Relaxed structures from a DFT study of interstitial Ta at the Frank partial of interstitial type in Si (Fd-3m)

They can include metastable forms and reference structures, such as a clean host or a free molecule. Learned potentials proposed many of the starting structures, and made any amorphous part.

The defect in the dipole's cell (Si624Ta, charge -1), relaxed in r2SCAN with forces of up to 0.11 eV/Å left:
625
Lattice="20.0514 -20.3168 -0.0005 20.2121 20.3168 -0.0013 0 0 15.3992" pbc="T T T"
Si 25.354 -12.401 0.019
Si 18.639 -9.767 0.018
Si 14.119 -9.15 0.003
Si 20.886 -9.026 0.037
Si 14.138 -6.761 0.042
Si 18.802 9.023 0.035
Si 25.577 9.228 0.012
Si 21.05 9.777 0.013
Si 14.338 12.396 0.022
Si 25.37 -10.061 0.056
Si 27.657 -9.536 0.098
Si 27.656 -7.159 0.113
Si 20.91 -6.679 0.075
Si 29.928 -6.599 0.135
Si 23.186 -6.009 0.094
Si 16.372 -5.893 0.065
Si 23.224 -3.645 0.129
Si 16.389 -3.514 0.115
Si 25.502 -2.973 0.129
Si 11.805 -2.805 0.119
Si 18.667 -2.736 0.123
Si 21.053 2.759 0.117
Si 23.334 3.544 0.108
Si 16.46 3.605 0.134
Si 23.327 5.928 0.064
Si 16.501 5.981 0.095
Si 9.779 6.556 0.129
Si 18.779 6.672 0.073
Si 25.54 6.845 0.067
Si 12.044 7.136 0.116
Si 12.042 9.515 0.1
Si 14.325 10.053 0.057
Si 29.947 -4.218 0.187
Si 25.497 -0.601 0.246
Si 18.715 -0.363 0.187
Si 20.988 0.388 0.197
Si 14.173 2.894 0.163
Si 9.759 4.161 0.175
Si 14.181 0.475 0.276
Si 11.92 -0.292 0.424
Si 27.761 -0.081 0.466
Si 8.298 -1.334 1.473
Si 31.382 1.353 1.514
Si 6.01 -1.132 1.599
Si 33.669 1.155 1.636
Si 33.742 -1.109 1.684
Si 5.95 1.129 1.656
Si 3.839 1.956 1.743
Si 37.804 1.98 1.745
Si 22.083 18.356 1.736
Si 19.739 -19.144 1.759
Si 17.551 -15.995 1.842
Si 6.387 -4.757 1.843
Si 8.507 -3.628 1.841
Si 35.847 -1.944 1.756
Si 31.157 3.659 1.816
Si 33.284 4.782 1.837
Si 22.129 16.016 1.837
Si 19.936 19.162 1.758
Si 24.114 -16.062 1.872
Si 19.747 -15.205 1.859
Si 26.441 -13.257 1.944
Si 13.07 -13.205 1.867
Si 19.747 -12.875 1.899
Si 15.254 -12.23 1.89
Si 21.983 -12.15 1.92
Si 15.268 -9.872 1.926
Si 10.809 -9.562 1.891
Si 17.497 -9.019 1.946
Si 10.859 -7.186 1.888
Si 33.332 -4.737 1.904
Si 35.625 -4.245 1.875
Si 6.36 4.736 1.899
Si 28.84 7.23 1.881
Si 22.196 9.041 1.943
Si 28.889 9.605 1.892
Si 24.417 9.917 1.931
Si 17.707 12.156 1.919
Si 24.428 12.268 1.891
Si 19.941 12.888 1.897
Si 26.616 13.236 1.868
Si 13.254 13.253 1.948
Si 19.936 15.22 1.856
Si 28.742 -10.451 2.027
Si 22.006 -9.816 1.959
Si 24.283 -9.194 1.983
Si 31.007 -7.518 2.045
Si 24.307 -6.834 2.016
Si 17.518 -6.656 1.986
Si 26.589 -6.219 2.039
Si 12.98 -6.024 1.97
Si 19.781 -5.885 2.003
Si 12.972 -3.589 2.034
Si 19.818 -3.519 2.043
Si 15.233 -2.733 2.047
Si 24.505 2.75 2.015
Si 19.896 3.534 2.039
Si 26.758 3.627 1.96
Si 19.918 5.898 2.003
Si 26.723 6.061 1.961
Si 13.112 6.203 2.044
Si 22.177 6.678 1.984
Si 15.392 6.825 2.017
Si 8.695 7.489 2.039
Si 15.414 9.188 1.983
Si 17.688 9.82 1.958
Si 10.96 10.425 2.032
Si 26.621 -3.811 2.064
Si 28.904 -3.188 2.133
Si 22.107 -2.794 2.055
Si 22.145 -0.413 2.109
Si 24.419 0.349 2.13
Si 17.576 0.424 2.119
Si 17.606 2.8 2.06
Si 10.795 3.155 2.134
Si 13.076 3.797 2.079
Si 15.31 -0.339 2.174
Si 10.879 0.719 2.425
Si 28.854 -0.769 2.477
Si 8.826 -0.065 3.335
Si 30.881 0.079 3.384
Si 5.032 -1.919 3.547
Si 32.551 -1.587 3.606
Si 7.151 1.597 3.576
Si 34.654 1.943 3.575
Si 20.751 -18.342 3.69
Si 2.877 -1.153 3.652
Si 36.842 -1.14 3.68
Si 2.838 1.159 3.669
Si 36.806 1.174 3.666
Si 18.927 18.358 3.69
Si 20.824 -16 3.78
Si 23.043 -15.265 3.8
Si 16.453 -15.227 3.771
Si 23.075 -12.952 3.842
Si 16.422 -12.905 3.811
Si 18.637 -12.1 3.828
Si 11.953 -10.227 3.817
Si 9.711 -6.532 3.803
Si 5.182 -4.207 3.758
Si 9.731 -4.144 3.789
Si 32.247 -3.874 3.823
Si 7.446 3.88 3.82
Si 29.96 4.171 3.781
Si 34.494 4.234 3.755
Si 29.983 6.564 3.799
Si 32.116 7.725 3.796
Si 25.582 9.194 3.85
Si 27.743 10.261 3.816
Si 21.051 12.118 3.826
Si 27.788 12.624 3.796
Si 23.261 12.937 3.811
Si 16.617 12.959 3.842
Si 16.645 15.273 3.801
Si 23.224 15.256 3.769
Si 18.859 16.016 3.778
Si 25.356 -12.399 3.87
Si 25.373 -10.057 3.906
Si 18.645 -9.759 3.868
Si 27.658 -9.53 3.948
Si 14.113 -9.161 3.854
Si 20.895 -9.013 3.887
Si 14.135 -6.768 3.892
Si 20.923 -6.662 3.924
Si 23.203 -5.976 3.942
Si 16.369 -5.897 3.915
Si 27.89 2.835 3.931
Si 23.338 3.527 3.939
Si 23.338 5.912 3.903
Si 16.499 5.979 3.946
Si 18.777 6.671 3.925
Si 25.568 6.8 3.882
Si 18.801 9.023 3.886
Si 21.048 9.777 3.865
Si 14.325 10.052 3.907
Si 14.339 12.395 3.871
Si 27.656 -7.15 3.962
Si 29.922 -6.576 3.98
Si 29.937 -4.182 4.025
Si 23.248 -3.599 3.979
Si 16.387 -3.517 3.964
Si 25.534 -2.888 3.997
Si 11.803 -2.808 3.969
Si 18.665 -2.738 3.971
Si 18.721 -0.365 4.031
Si 20.999 0.376 4.027
Si 21.054 2.75 3.963
Si 14.172 2.893 4.013
Si 16.459 3.604 3.983
Si 9.759 4.16 4.025
Si 9.779 6.555 3.979
Si 12.045 7.132 3.967
Si 12.044 9.511 3.951
Si 25.527 -0.464 4.1
Si 14.177 0.473 4.125
Si 11.917 -0.294 4.274
Si 27.784 0.312 4.268
Si 8.299 -1.334 5.323
Si 6.012 -1.131 5.449
Si 31.393 1.356 5.362
Si 33.738 -1.112 5.538
Si 5.95 1.129 5.507
Si 33.678 1.151 5.481
Si 19.739 -19.142 5.614
Si 35.846 -1.944 5.607
Si 3.839 1.956 5.595
Si 37.804 1.982 5.602
Si 22.082 18.36 5.588
Si 19.934 19.164 5.611
Si 24.116 -16.062 5.721
Si 17.548 -15.992 5.692
Si 19.745 -15.204 5.709
Si 13.071 -13.204 5.72
Si 19.748 -12.873 5.749
Si 15.256 -12.229 5.74
Si 10.808 -9.568 5.741
Si 10.859 -7.19 5.737
Si 6.387 -4.759 5.691
Si 33.331 -4.735 5.749
Si 35.625 -4.245 5.723
Si 8.507 -3.628 5.69
Si 31.176 3.657 5.691
Si 6.361 4.736 5.748
Si 33.296 4.786 5.694
Si 28.837 7.217 5.736
Si 28.887 9.596 5.739
Si 24.431 12.259 5.734
Si 19.938 12.89 5.746
Si 26.616 13.233 5.715
Si 19.935 15.221 5.706
Si 22.126 16.021 5.687
Si 26.442 -13.257 5.793
Si 21.984 -12.147 5.769
Si 15.268 -9.871 5.776
Si 22.008 -9.812 5.808
Si 24.285 -9.187 5.831
Si 17.498 -9.018 5.796
Si 17.519 -6.656 5.835
Si 12.979 -6.026 5.82
Si 19.923 5.894 5.849
Si 26.717 6.054 5.811
Si 22.186 6.669 5.826
Si 22.199 9.034 5.789
Si 15.413 9.188 5.833
Si 17.687 9.82 5.808
Si 24.423 9.903 5.769
Si 17.706 12.156 5.769
Si 13.254 13.255 5.795
Si 28.742 -10.45 5.876
Si 31.006 -7.511 5.885
Si 24.309 -6.824 5.864
Si 26.589 -6.206 5.887
Si 19.781 -5.883 5.852
Si 26.624 -3.796 5.919
Si 12.971 -3.591 5.883
Si 19.817 -3.519 5.892
Si 22.105 -2.789 5.907
Si 15.231 -2.734 5.896
Si 24.474 2.75 5.882
Si 17.606 2.799 5.909
Si 19.896 3.529 5.887
Si 26.73 3.612 5.865
Si 13.076 3.795 5.929
Si 13.112 6.2 5.894
Si 15.391 6.824 5.867
Si 8.695 7.489 5.888
Si 10.959 10.429 5.877
Si 28.902 -3.154 5.979
Si 22.13 -0.411 5.962
Si 15.309 -0.34 6.02
Si 17.575 0.422 5.962
Si 24.394 0.352 6
Si 10.796 3.153 5.984
Si 28.813 -0.706 6.279
Si 10.881 0.718 6.275
Si 8.828 -0.065 7.185
Si 30.853 0.082 7.223
Si 5.034 -1.919 7.396
Si 7.153 1.597 7.426
Si 34.637 1.941 7.433
Si 20.752 -18.342 7.542
Si 32.527 -1.585 7.451
Si 2.878 -1.153 7.503
Si 36.836 -1.14 7.533
Si 2.839 1.158 7.521
Si 36.794 1.174 7.518
Si 18.923 18.359 7.542
Si 20.825 -16 7.628
Si 23.044 -15.265 7.648
Si 16.452 -15.227 7.624
Si 5.182 -4.207 7.606
Si 9.732 -4.144 7.637
Si 29.959 4.17 7.644
Si 34.493 4.234 7.616
Si 32.115 7.725 7.649
Si 27.79 12.623 7.643
Si 23.224 15.256 7.614
Si 18.857 16.016 7.628
Si 23.075 -12.952 7.691
Si 16.422 -12.905 7.662
Si 25.356 -12.399 7.717
Si 18.636 -12.1 7.678
Si 11.952 -10.227 7.669
Si 18.645 -9.76 7.717
Si 14.112 -9.161 7.703
Si 20.894 -9.013 7.736
Si 14.134 -6.769 7.741
Si 9.711 -6.532 7.652
Si 32.252 -3.877 7.672
Si 7.446 3.88 7.67
Si 29.981 6.563 7.656
Si 25.564 6.801 7.731
Si 18.802 9.022 7.734
Si 25.581 9.194 7.694
Si 21.048 9.777 7.709
Si 27.743 10.259 7.663
Si 21.051 12.118 7.672
Si 14.339 12.396 7.72
Si 23.26 12.938 7.65
Si 16.616 12.959 7.692
Si 16.643 15.274 7.651
Si 25.372 -10.057 7.753
Si 27.657 -9.53 7.795
Si 27.654 -7.149 7.808
Si 20.921 -6.662 7.774
Si 29.921 -6.579 7.82
Si 23.201 -5.976 7.792
Si 16.368 -5.898 7.764
Si 23.244 -3.6 7.83
Si 16.385 -3.518 7.813
Si 11.804 -2.808 7.818
Si 18.662 -2.739 7.82
Si 21.045 2.75 7.818
Si 27.879 2.844 7.827
Si 23.324 3.533 7.803
Si 16.462 3.603 7.833
Si 23.332 5.916 7.757
Si 16.5 5.979 7.794
Si 9.78 6.554 7.827
Si 18.778 6.67 7.77
Si 12.045 7.133 7.814
Si 12.043 9.512 7.796
Si 14.325 10.052 7.756
Si 29.942 -4.187 7.855
Si 25.529 -2.891 7.855
Si 18.71 -0.366 7.88
Si 20.98 0.376 7.877
Si 14.174 2.892 7.863
Si 9.76 4.16 7.874
Si 25.505 -0.466 7.965
Si 14.183 0.473 7.976
Si 11.921 -0.293 8.124
Si 27.755 0.318 8.116
Si 8.3 -1.334 9.172
Si 31.353 1.351 9.232
Si 6.013 -1.132 9.299
Si 33.646 1.15 9.334
Si 33.712 -1.113 9.39
Si 5.953 1.129 9.357
Si 3.842 1.957 9.444
Si 22.084 18.356 9.438
Si 19.734 -19.144 9.463
Si 17.553 -15.994 9.541
Si 6.388 -4.757 9.538
Si 8.508 -3.628 9.539
Si 35.826 -1.941 9.456
Si 37.797 1.98 9.453
Si 33.286 4.787 9.55
Si 22.128 16.015 9.536
Si 19.936 19.162 9.46
Si 24.115 -16.062 9.57
Si 19.749 -15.205 9.557
Si 26.442 -13.257 9.642
Si 13.07 -13.201 9.573
Si 19.748 -12.874 9.598
Si 15.254 -12.229 9.59
Si 21.984 -12.149 9.618
Si 15.268 -9.871 9.626
Si 10.807 -9.562 9.591
Si 17.496 -9.019 9.645
Si 10.86 -7.186 9.586
Si 33.33 -4.736 9.602
Si 35.623 -4.245 9.573
Si 31.158 3.66 9.565
Si 6.361 4.736 9.597
Si 28.834 7.225 9.59
Si 22.195 9.042 9.636
Si 28.887 9.601 9.587
Si 24.416 9.92 9.605
Si 17.707 12.155 9.619
Si 24.427 12.27 9.576
Si 19.941 12.888 9.595
Si 26.616 13.237 9.561
Si 13.254 13.254 9.644
Si 19.935 15.219 9.556
Si 28.742 -10.453 9.722
Si 22.007 -9.814 9.658
Si 24.284 -9.192 9.68
Si 31.006 -7.516 9.728
Si 24.306 -6.83 9.713
Si 17.517 -6.657 9.685
Si 26.588 -6.216 9.737
Si 12.98 -6.023 9.669
Si 19.778 -5.886 9.702
Si 12.973 -3.589 9.733
Si 19.813 -3.521 9.741
Si 15.233 -2.733 9.746
Si 24.483 2.752 9.731
Si 19.896 3.532 9.742
Si 19.919 5.897 9.698
Si 26.709 6.063 9.661
Si 13.113 6.202 9.743
Si 22.175 6.681 9.672
Si 15.393 6.824 9.716
Si 8.695 7.487 9.736
Si 15.414 9.188 9.682
Si 17.688 9.819 9.657
Si 10.959 10.426 9.722
Si 26.621 -3.807 9.769
Si 28.915 -3.208 9.815
Si 22.097 -2.794 9.757
Si 22.114 -0.415 9.804
Si 17.58 0.424 9.819
Si 17.607 2.8 9.762
Si 10.796 3.154 9.833
Si 26.726 3.633 9.758
Si 13.077 3.796 9.779
Si 15.313 -0.338 9.874
Si 24.368 0.353 9.855
Si 28.86 -0.775 10.047
Si 10.881 0.719 10.124
Si 8.829 -0.066 11.035
Si 30.832 0.082 11.114
Si 5.035 -1.921 11.246
Si 32.511 -1.586 11.312
Si 7.154 1.597 11.276
Si 34.619 1.935 11.286
Si 20.753 -18.343 11.388
Si 2.88 -1.155 11.351
Si 36.831 -1.142 11.378
Si 2.84 1.157 11.368
Si 36.78 1.172 11.365
Si 18.919 18.358 11.387
Si 20.825 -16.001 11.478
Si 23.043 -15.266 11.498
Si 16.458 -15.23 11.47
Si 23.073 -12.954 11.54
Si 16.422 -12.908 11.51
Si 18.634 -12.105 11.527
Si 11.958 -10.212 11.518
Si 7.581 -7.679 11.491
Si 9.714 -6.524 11.5
Si 5.184 -4.209 11.456
Si 9.735 -4.138 11.487
Si 32.249 -3.881 11.526
Si 7.446 3.881 11.519
Si 29.948 4.22 11.517
Si 34.501 4.231 11.458
Si 29.995 6.597 11.51
Si 25.537 6.856 11.549
Si 32.121 7.747 11.5
Si 25.577 9.237 11.53
Si 27.745 10.278 11.507
Si 21.053 12.118 11.524
Si 23.264 12.931 11.505
Si 16.616 12.959 11.541
Si 16.642 15.274 11.501
Si 23.226 15.252 11.466
Si 18.857 16.015 11.477
Si 25.354 -12.402 11.567
Si 25.37 -10.061 11.603
Si 18.64 -9.765 11.566
Si 27.657 -9.54 11.643
Si 14.116 -9.152 11.554
Si 20.888 -9.023 11.586
Si 14.137 -6.762 11.591
Si 20.911 -6.675 11.623
Si 23.187 -6.001 11.641
Si 16.371 -5.894 11.614
Si 23.337 3.547 11.637
Si 23.329 5.932 11.597
Si 16.501 5.98 11.645
Si 18.779 6.672 11.622
Si 18.802 9.023 11.585
Si 12.042 9.514 11.646
Si 21.049 9.777 11.562
Si 14.325 10.052 11.605
Si 14.338 12.396 11.57
Si 27.655 -7.164 11.654
Si 29.924 -6.598 11.666
Si 29.944 -4.215 11.712
Si 23.223 -3.633 11.676
Si 16.387 -3.514 11.664
Si 25.499 -2.947 11.712
Si 11.805 -2.804 11.668
Si 18.665 -2.737 11.671
Si 18.723 -0.365 11.737
Si 21.001 0.382 11.733
Si 21.058 2.755 11.672
Si 14.173 2.894 11.713
Si 27.9 2.958 11.713
Si 16.46 3.605 11.684
Si 9.76 4.161 11.724
Si 9.779 6.556 11.677
Si 12.045 7.135 11.664
Si 25.42 -0.557 11.787
Si 14.181 0.475 11.826
Si 27.765 -0.102 11.936
Si 11.92 -0.292 11.974
Si 8.299 -1.334 13.023
Si 6.012 -1.132 13.149
Si 31.331 1.343 13.113
Si 33.718 -1.115 13.239
Si 5.952 1.129 13.206
Si 33.628 1.147 13.191
Si 19.736 -19.145 13.307
Si 35.83 -1.943 13.303
Si 3.841 1.956 13.293
Si 37.798 1.978 13.295
Si 22.083 18.355 13.285
Si 19.935 19.161 13.306
Si 24.115 -16.062 13.421
Si 17.55 -15.996 13.391
Si 19.746 -15.207 13.408
Si 13.078 -13.197 13.417
Si 19.745 -12.877 13.448
Si 15.26 -12.226 13.439
Si 10.808 -9.55 13.44
Si 10.86 -7.178 13.436
Si 6.388 -4.759 13.39
Si 35.623 -4.246 13.424
Si 8.508 -3.628 13.389
Si 31.193 3.664 13.39
Si 6.36 4.736 13.448
Si 33.305 4.791 13.389
Si 28.831 7.266 13.434
Si 28.883 9.63 13.437
Si 24.432 12.262 13.434
Si 19.94 12.888 13.446
Si 26.619 13.234 13.414
Si 19.935 15.22 13.406
Si 22.129 16.015 13.386
Si 26.441 -13.257 13.492
Si 21.981 -12.154 13.468
Si 15.271 -9.868 13.474
Si 22.002 -9.821 13.508
Si 24.279 -9.202 13.531
Si 17.498 -9.017 13.495
Si 17.519 -6.654 13.535
Si 12.981 -6.02 13.519
Si 33.331 -4.738 13.454
Si 26.696 3.868 13.517
Si 19.922 5.897 13.55
Si 26.651 6.214 13.506
Si 22.183 6.676 13.527
Si 22.2 9.039 13.49
Si 15.413 9.189 13.532
Si 17.688 9.82 13.507
Si 24.424 9.908 13.469
Si 17.707 12.156 13.469
Si 13.254 13.252 13.495
Si 28.741 -10.451 13.575
Si 31.005 -7.515 13.585
Si 24.3 -6.844 13.563
Si 26.585 -6.245 13.582
Si 19.781 -5.883 13.553
Si 26.618 -3.849 13.61
Si 12.973 -3.586 13.583
Si 19.817 -3.516 13.591
Si 22.111 -2.799 13.609
Si 15.234 -2.732 13.596
Si 17.607 2.801 13.611
Si 24.487 2.814 13.573
Si 19.896 3.533 13.589
Si 13.076 3.798 13.629
Si 13.112 6.203 13.593
Si 15.392 6.826 13.567
Si 8.695 7.488 13.587
Si 10.959 10.428 13.575
Si 28.911 -3.272 13.682
Si 22.123 -0.407 13.684
Si 15.312 -0.338 13.723
Si 17.578 0.424 13.667
Si 24.377 0.372 13.678
Si 10.796 3.155 13.684
Ta 26.888 1.125 13.797
Si 28.862 -0.919 14.018
Si 10.88 0.719 13.974
Si 8.827 -0.065 14.885
Si 30.829 0.043 14.974
Si 5.033 -1.921 15.096
Si 7.152 1.597 15.126
Si 34.638 1.938 15.123
Si 20.751 -18.343 15.236
Si 32.534 -1.591 15.168
Si 2.877 -1.155 15.2
Si 36.837 -1.142 15.225
Si 2.839 1.157 15.217
Si 36.794 1.172 15.211
Si 18.924 18.358 15.236
Si 20.824 -16.002 15.328
Si 23.042 -15.266 15.349
Si 16.455 -15.23 15.323
Si 7.58 -7.682 15.348
Si 5.184 -4.209 15.306
Si 9.734 -4.139 15.338
Si 34.499 4.231 15.309
Si 29.968 4.255 15.299
Si 30.005 6.618 15.341
Si 32.13 7.754 15.341
Si 23.226 15.252 15.317
Si 18.858 16.015 15.327
Si 23.073 -12.954 15.391
Si 16.421 -12.908 15.361
Si 18.633 -12.106 15.378
Si 11.961 -10.207 15.364
Si 9.713 -6.526 15.353
Si 32.251 -3.882 15.377
Si 27.919 3.026 15.37
Si 7.445 3.881 15.37
Si 27.744 10.274 15.37
Si 21.053 12.118 15.374
Si 23.264 12.932 15.357
Si 16.616 12.959 15.392
Si 16.643 15.274 15.351
